Relaxed structures: C2/m CoGe(100) on Fm-3m NiSi2(111)

4 cells of CoGe(100) on 6 of NiSi2(111), with [010] along [10-1]; the film is strained by +2.6% and +1.6% in the plane and −2.1% along its normal. The learned potential PET-MAD placed the film on the substrate, for up to three pairs of terminations. DFT then relaxed up to 6 Å on each side of the interface, with the rest of the substrate held and the rest of the film rigid, and the same atoms of each slab alone.

The interface (48 Co, 48 Ge, 24 Ni and 48 Si atoms), relaxed in r2SCAN+rVV10:
168
Lattice="3.8004 0 0 0 19.7473 0 0 0 40.96" pbc="T T F"
Si 3.797 2.198 6.778
Si 1.897 5.489 6.778
Si 3.797 8.78 6.778
Si 1.897 12.072 6.778
Si 3.797 15.363 6.778
Si 1.897 18.654 6.778
Ni 3.797 0.004 7.538
Ni 1.897 3.296 7.538
Ni 3.797 6.587 7.538
Ni 1.897 9.878 7.538
Ni 3.797 13.169 7.538
Ni 1.897 16.461 7.538
Si 1.897 1.102 8.258
Si 3.797 4.393 8.258
Si 1.897 7.684 8.258
Si 3.797 10.976 8.258
Si 1.897 14.267 8.258
Si 3.797 17.558 8.258
Si 3.798 0.001 9.826
Si 1.898 3.293 9.826
Si 3.798 6.584 9.826
Si 1.898 9.875 9.826
Si 3.798 13.166 9.826
Si 1.898 16.457 9.826
Ni 1.898 1.099 10.622
Ni 3.798 4.39 10.622
Ni 1.898 7.681 10.622
Ni 3.798 10.972 10.622
Ni 1.898 14.264 10.622
Ni 3.798 17.555 10.622
Si 3.798 2.196 11.372
Si 1.898 5.487 11.372
Si 3.798 8.778 11.372
Si 1.898 12.069 11.372
Si 3.798 15.361 11.372
Si 1.898 18.652 11.372
Si 1.852 1.112 12.945
Si 3.781 4.409 12.948
Si 1.911 7.659 12.919
Si 0.044 10.986 12.945
Si 1.915 14.282 12.948
Si 3.785 17.532 12.919
Ni 0.018 8.745 13.638
Ni 1.878 18.619 13.638
Ni 3.737 2.219 13.71
Ni 1.887 5.496 13.742
Ni 1.96 12.092 13.71
Ni 0.009 15.37 13.742
Si 1.941 9.853 14.391
Si 3.755 19.727 14.391
Si 1.824 3.336 14.574
Si 3.784 6.575 14.629
Si 0.072 13.21 14.574
Si 1.912 16.449 14.63
Si 0.109 8.754 15.931
Si 1.786 18.627 15.931
Si 3.673 2.329 16.067
Si 1.863 5.608 16.112
Si 2.023 12.202 16.067
Si 0.033 15.482 16.112
Ni 3.716 0.101 16.593
Ni 1.98 9.975 16.593
Ni 1.751 3.338 16.879
Ni 3.759 6.683 16.932
Ni 0.145 13.211 16.879
Ni 1.937 16.557 16.933
Si 1.781 1.054 17.341
Si 0.114 10.927 17.341
Si 3.669 4.284 18.055
Si 2.027 14.157 18.055
Si 2.906 8.692 18.188
Si 2.789 18.565 18.188
Co 1.787 5.394 18.353
Co 0.108 15.268 18.354
Co 0.985 9.802 19.098
Co 0.91 19.676 19.098
Ge 0.936 7.361 19.193
Ge 0.958 17.235 19.193
Ge 1.035 2.396 19.325
Ge 0.859 12.27 19.325
Co 2.888 3.525 20.225
Co 2.807 13.399 20.225
Co 2.942 8.362 20.42
Co 2.753 18.235 20.42
Ge 2.884 0.864 20.548
Ge 2.81 10.738 20.548
Ge 2.769 5.907 20.561
Ge 2.924 15.78 20.561
Ge 0.969 3.483 21.892
Ge 0.924 13.356 21.892
Ge 0.961 8.397 21.959
Ge 0.933 18.271 21.959
Co 2.87 2.224 22.514
Co 2.87 4.698 22.542
Co 2.824 12.098 22.514
Co 2.823 14.572 22.542
Co 2.825 7.15 22.608
Co 2.854 9.623 22.623
Co 2.869 17.024 22.608
Co 2.839 19.496 22.624
Ge 0.951 0.978 23.335
Ge 0.943 10.852 23.335
Ge 0.949 5.884 23.355
Ge 0.944 15.758 23.355
Ge 2.847 3.471 24.658
Ge 2.847 8.408 24.658
Ge 2.847 13.345 24.658
Ge 2.847 18.281 24.658
Co 2.847 0.999 24.807
Co 2.847 5.936 24.807
Co 2.847 10.873 24.807
Co 2.847 15.809 24.807
Co 0.946 4.417 25.946
Co 0.946 9.354 25.946
Co 0.946 14.291 25.946
Co 0.946 19.227 25.946
Ge 0.946 1.943 26.098
Ge 0.946 6.88 26.098
Ge 0.946 11.817 26.098
Ge 0.946 16.754 26.098
Ge 2.847 4.468 27.384
Ge 2.847 9.405 27.384
Ge 2.847 14.342 27.384
Ge 2.847 19.279 27.384
Co 0.946 0.723 28.167
Co 0.948 3.194 28.164
Co 0.946 5.66 28.167
Co 0.948 8.131 28.164
Co 0.946 10.597 28.167
Co 0.948 13.068 28.164
Co 0.946 15.534 28.167
Co 0.948 18.005 28.164
Ge 2.847 1.919 28.945
Ge 2.847 6.855 28.945
Ge 2.847 11.792 28.945
Ge 2.847 16.729 28.945
Ge 0.947 4.482 30.23
Ge 0.947 9.419 30.23
Ge 0.947 14.356 30.23
Ge 0.947 19.293 30.23
Co 0.945 2.023 30.386
Co 0.945 6.96 30.386
Co 0.945 11.897 30.386
Co 0.945 16.834 30.386
Co 2.848 0.541 31.449
Co 2.848 5.478 31.449
Co 2.848 10.415 31.449
Co 2.848 15.352 31.449
Ge 2.846 3.017 31.604
Ge 2.846 7.954 31.604
Ge 2.846 12.891 31.604
Ge 2.846 17.828 31.604
Ge 0.946 0.622 33.007
Ge 0.946 5.559 33.007
Ge 0.946 10.496 33.007
Ge 0.946 15.433 33.007
Co 2.844 1.849 33.643
Co 2.846 4.267 33.62
Co 2.844 6.786 33.643
Co 2.846 9.204 33.62
Co 2.844 11.723 33.643
Co 2.846 14.14 33.62
Co 2.844 16.66 33.643
Co 2.846 19.077 33.62
Ge 0.946 3.081 34.258
Ge 0.946 8.018 34.258
Ge 0.946 12.955 34.258
Ge 0.946 17.892 34.258

The strained slab of C2/m CoGe(100) alone (48 Co and 48 Ge atoms), relaxed in r2SCAN+rVV10:
96
Lattice="3.8004 0 0 0 19.7473 0 0 0 28.8" pbc="T T F"
Ge 0.946 2.389 6.907
Ge 0.946 7.327 6.906
Ge 0.946 12.263 6.907
Ge 0.946 17.2 6.908
Co 0.946 4.851 7.297
Co 0.946 9.786 7.291
Co 0.946 14.723 7.292
Co 0.946 19.661 7.297
Co 2.847 3.404 8.012
Co 2.847 8.342 8.017
Co 2.847 13.277 8.016
Co 2.847 18.213 8.012
Ge 2.846 0.949 8.181
Ge 2.846 5.887 8.181
Ge 2.846 10.822 8.181
Ge 2.846 15.758 8.182
Ge 0.947 3.498 9.541
Ge 0.947 8.434 9.541
Ge 0.947 13.371 9.542
Ge 0.947 18.308 9.542
Co 2.847 2.241 10.253
Co 2.846 4.7 10.256
Co 2.847 7.178 10.254
Co 2.847 9.636 10.257
Co 2.847 12.115 10.253
Co 2.847 14.573 10.257
Co 2.847 17.051 10.252
Co 2.846 19.51 10.256
Ge 0.947 0.977 11.007
Ge 0.947 5.912 11.008
Ge 0.947 10.849 11.008
Ge 0.947 15.787 11.007
Ge 2.847 3.489 12.329
Ge 2.847 8.426 12.329
Ge 2.847 13.363 12.329
Ge 2.847 18.299 12.329
Co 2.847 1.017 12.478
Co 2.847 5.954 12.478
Co 2.847 10.891 12.478
Co 2.847 15.828 12.478
Co 0.946 4.435 13.617
Co 0.946 9.372 13.617
Co 0.946 14.309 13.617
Co 0.946 19.246 13.617
Ge 0.946 1.961 13.769
Ge 0.946 6.898 13.769
Ge 0.946 11.835 13.769
Ge 0.946 16.772 13.769
Ge 2.847 4.486 15.055
Ge 2.847 9.423 15.055
Ge 2.847 14.36 15.055
Ge 2.847 19.297 15.055
Co 0.946 0.741 15.838
Co 0.948 3.212 15.835
Co 0.946 5.678 15.838
Co 0.948 8.149 15.835
Co 0.946 10.615 15.838
Co 0.948 13.086 15.835
Co 0.946 15.552 15.838
Co 0.948 18.023 15.835
Ge 2.847 1.937 16.616
Ge 2.847 6.874 16.616
Ge 2.847 11.81 16.616
Ge 2.847 16.747 16.616
Ge 0.947 4.5 17.901
Ge 0.947 9.437 17.901
Ge 0.947 14.374 17.901
Ge 0.947 19.311 17.901
Co 0.945 2.041 18.057
Co 0.945 6.978 18.057
Co 0.945 11.915 18.057
Co 0.945 16.852 18.057
Co 2.848 0.559 19.12
Co 2.848 5.496 19.12
Co 2.848 10.433 19.12
Co 2.848 15.37 19.12
Ge 2.846 3.035 19.274
Ge 2.846 7.972 19.274
Ge 2.846 12.909 19.274
Ge 2.846 17.846 19.274
Ge 0.946 0.64 20.678
Ge 0.946 5.577 20.678
Ge 0.946 10.514 20.678
Ge 0.946 15.451 20.678
Co 2.844 1.867 21.314
Co 2.846 4.285 21.291
Co 2.844 6.804 21.314
Co 2.846 9.222 21.291
Co 2.844 11.741 21.314
Co 2.846 14.159 21.291
Co 2.844 16.678 21.314
Co 2.846 19.095 21.291
Ge 0.946 3.099 21.929
Ge 0.946 8.036 21.929
Ge 0.946 12.973 21.929
Ge 0.946 17.91 21.929

The interface (48 Co, 48 Ge, 24 Ni and 48 Si atoms), relaxed in r2SCAN+rVV10:
168
Lattice="3.8004 0 0 0 19.7473 0 0 0 40.96" pbc="T T F"
Si 3.797 2.198 6.809
Si 1.897 5.489 6.809
Si 3.797 8.78 6.809
Si 1.897 12.072 6.809
Si 3.797 15.363 6.809
Si 1.897 18.654 6.809
Ni 3.797 0.004 7.569
Ni 1.897 3.296 7.569
Ni 3.797 6.587 7.569
Ni 1.897 9.878 7.569
Ni 3.797 13.169 7.569
Ni 1.897 16.461 7.569
Si 1.897 1.102 8.289
Si 3.797 4.393 8.289
Si 1.897 7.684 8.289
Si 3.797 10.976 8.289
Si 1.897 14.267 8.289
Si 3.797 17.558 8.289
Si 3.798 0.001 9.857
Si 1.898 3.293 9.857
Si 3.798 6.584 9.857
Si 1.898 9.875 9.857
Si 3.798 13.166 9.857
Si 1.898 16.457 9.857
Ni 1.898 1.099 10.653
Ni 3.798 4.39 10.653
Ni 1.898 7.681 10.653
Ni 3.798 10.972 10.653
Ni 1.898 14.264 10.653
Ni 3.798 17.555 10.653
Si 3.798 2.196 11.403
Si 1.898 5.487 11.403
Si 3.798 8.778 11.403
Si 1.898 12.069 11.403
Si 3.798 15.361 11.403
Si 1.898 18.652 11.403
Si 1.944 1.096 12.968
Si 0.002 4.382 12.96
Si 1.871 7.685 12.966
Si 3.727 10.97 12.972
Si 1.868 14.254 12.966
Si 0.008 17.559 12.972
Ni 0.062 2.186 13.73
Ni 1.889 5.483 13.705
Ni 3.764 8.774 13.736
Ni 1.801 12.059 13.741
Ni 3.777 15.356 13.716
Ni 1.915 18.652 13.75
Si 0.02 0.009 14.547
Si 1.97 3.295 14.516
Si 3.779 6.572 14.507
Si 1.856 9.875 14.538
Si 3.688 13.165 14.538
Si 1.882 16.448 14.522
Si 1.872 5.489 16.048
Si 0.153 2.228 16.101
Si 3.763 8.793 16.082
Si 1.674 12.085 16.122
Si 3.76 15.367 16.063
Si 1.901 18.676 16.098
Ni 3.763 0.014 16.828
Ni 2.112 3.336 16.779
Ni 3.699 6.592 16.768
Ni 1.903 9.86 16.811
Ni 3.502 13.205 16.81
Ni 1.928 16.476 16.79
Si 1.705 7.674 17.527
Si 1.826 1.062 17.624
Si 0.132 17.584 17.555
Si 0.268 4.5 17.696
Si 0.046 10.892 17.658
Si 1.548 14.377 17.7
Ge 2.704 2.806 19.179
Ge 2.807 12.64 19.188
Co 0.882 6.324 19.267
Co 0.862 16.176 19.278
Ge 2.912 7.633 19.638
Ge 2.618 17.491 19.608
Co 0.866 1.415 19.657
Co 0.849 11.304 19.73
Co 0.672 18.712 19.729
Co 0.785 3.94 19.827
Co 1.051 8.856 19.761
Co 0.925 13.804 19.804
Ge 2.701 5.213 20.531
Ge 2.813 15.072 20.516
Ge 2.711 0.363 20.585
Ge 2.797 10.248 20.628
Ge 0.829 2.708 21.844
Ge 0.896 7.692 21.891
Ge 0.872 12.61 21.862
Ge 0.809 17.564 21.878
Co 0.826 0.271 22.009
Co 0.813 5.248 21.974
Co 0.895 15.12 21.956
Co 0.875 10.152 22.056
Co 2.736 1.79 23.105
Co 2.751 6.729 23.117
Co 2.767 11.674 23.096
Co 2.752 16.605 23.116
Ge 2.73 4.272 23.283
Ge 2.781 9.201 23.311
Ge 2.77 14.156 23.284
Ge 2.722 19.081 23.299
Ge 0.851 1.733 24.567
Ge 0.851 6.67 24.567
Ge 0.851 11.607 24.567
Ge 0.851 16.544 24.567
Co 2.752 3.007 25.347
Co 2.752 7.944 25.347
Co 2.752 12.881 25.347
Co 2.752 17.818 25.347
Co 2.75 0.541 25.35
Co 2.75 5.478 25.35
Co 2.75 10.415 25.35
Co 2.75 15.352 25.35
Ge 0.85 4.283 26.128
Ge 0.85 9.22 26.128
Ge 0.85 14.157 26.128
Ge 0.85 19.093 26.128
Ge 2.751 1.755 27.418
Ge 2.751 6.692 27.418
Ge 2.751 11.629 27.418
Ge 2.751 16.566 27.418
Co 2.751 4.227 27.566
Co 2.751 9.164 27.566
Co 2.751 14.101 27.566
Co 2.751 19.037 27.566
Co 0.85 0.809 28.706
Co 0.85 5.746 28.706
Co 0.85 10.683 28.706
Co 0.85 15.62 28.706
Ge 0.85 3.283 28.857
Ge 0.85 8.22 28.857
Ge 0.85 13.157 28.857
Ge 0.85 18.093 28.857
Ge 2.75 0.758 30.15
Ge 2.75 5.694 30.15
Ge 2.75 10.631 30.15
Ge 2.75 15.568 30.15
Co 0.85 2.017 30.911
Co 0.848 4.488 30.926
Co 0.85 6.954 30.911
Co 0.848 9.425 30.926
Co 0.85 11.891 30.911
Co 0.848 14.362 30.926
Co 0.85 16.828 30.911
Co 0.848 19.299 30.926
Ge 2.749 3.295 31.681
Ge 2.749 8.232 31.681
Ge 2.749 13.168 31.681
Ge 2.749 18.105 31.681
Ge 0.848 0.72 33.013
Ge 0.848 5.657 33.013
Ge 0.848 10.593 33.013
Ge 0.848 15.53 33.013
Co 0.848 3.166 33.147
Co 0.848 8.103 33.147
Co 0.848 13.04 33.147
Co 0.848 17.976 33.147
Co 2.749 4.657 33.994
Co 2.749 9.594 33.994
Co 2.749 14.531 33.994
Co 2.749 19.468 33.994
Ge 2.749 2.166 34.292
Ge 2.749 7.103 34.292
Ge 2.749 12.04 34.292
Ge 2.749 16.977 34.292

The strained slab of C2/m CoGe(100) alone (48 Co and 48 Ge atoms), relaxed in r2SCAN+rVV10:
96
Lattice="3.8004 0 0 0 19.7473 0 0 0 28.8" pbc="T T F"
Ge 2.681 2.746 6.962
Ge 2.681 7.682 6.962
Ge 2.681 12.619 6.962
Ge 2.681 17.556 6.962
Co 0.781 1.524 7.516
Co 0.781 3.941 7.514
Co 0.781 6.46 7.516
Co 0.781 8.878 7.514
Co 0.781 11.397 7.516
Co 0.781 13.815 7.514
Co 0.781 16.334 7.516
Co 0.781 18.752 7.514
Ge 2.681 0.287 8.117
Ge 2.681 5.224 8.117
Ge 2.681 10.161 8.117
Ge 2.681 15.098 8.117
Ge 0.781 2.711 9.547
Ge 0.781 7.648 9.547
Ge 0.781 12.584 9.547
Ge 0.781 17.521 9.547
Co 0.781 0.225 9.684
Co 0.781 5.162 9.684
Co 0.781 10.099 9.684
Co 0.781 15.036 9.684
Co 2.681 1.7 10.721
Co 2.681 6.637 10.721
Co 2.681 11.574 10.721
Co 2.681 16.511 10.721
Ge 2.681 4.172 10.917
Ge 2.681 9.109 10.917
Ge 2.681 14.046 10.917
Ge 2.681 18.983 10.917
Ge 0.781 1.62 12.193
Ge 0.781 6.556 12.193
Ge 0.781 11.493 12.193
Ge 0.781 16.43 12.193
Co 2.68 0.428 12.976
Co 2.682 2.894 12.973
Co 2.68 5.365 12.976
Co 2.682 7.831 12.973
Co 2.68 10.302 12.976
Co 2.682 12.768 12.973
Co 2.68 15.238 12.976
Co 2.682 17.704 12.973
Ge 0.78 4.17 13.754
Ge 0.78 9.106 13.754
Ge 0.78 14.043 13.754
Ge 0.78 18.98 13.754
Ge 2.681 1.642 15.044
Ge 2.681 6.579 15.044
Ge 2.681 11.515 15.044
Ge 2.681 16.452 15.044
Co 2.681 4.113 15.192
Co 2.681 9.05 15.192
Co 2.681 13.987 15.192
Co 2.681 18.924 15.192
Co 0.78 0.696 16.332
Co 0.78 5.632 16.332
Co 0.78 10.569 16.332
Co 0.78 15.506 16.332
Ge 0.78 3.169 16.483
Ge 0.78 8.106 16.483
Ge 0.78 13.043 16.483
Ge 0.78 17.98 16.483
Ge 2.68 0.644 17.776
Ge 2.68 5.581 17.776
Ge 2.68 10.518 17.776
Ge 2.68 15.455 17.776
Co 0.78 1.904 18.537
Co 0.78 6.841 18.537
Co 0.78 11.778 18.537
Co 0.78 16.714 18.537
Co 0.778 4.375 18.552
Co 0.778 9.311 18.552
Co 0.778 14.248 18.552
Co 0.778 19.185 18.552
Ge 2.68 3.181 19.307
Ge 2.68 8.118 19.307
Ge 2.68 13.055 19.307
Ge 2.68 17.992 19.307
Ge 0.778 0.606 20.639
Ge 0.778 5.543 20.639
Ge 0.778 10.48 20.639
Ge 0.778 15.417 20.639
Co 0.778 3.052 20.773
Co 0.778 7.989 20.773
Co 0.778 12.926 20.773
Co 0.778 17.863 20.773
Co 2.679 4.544 21.62
Co 2.679 9.48 21.62
Co 2.679 14.417 21.62
Co 2.679 19.354 21.62
Ge 2.679 2.053 21.918
Ge 2.679 6.99 21.918
Ge 2.679 11.927 21.918
Ge 2.679 16.863 21.918
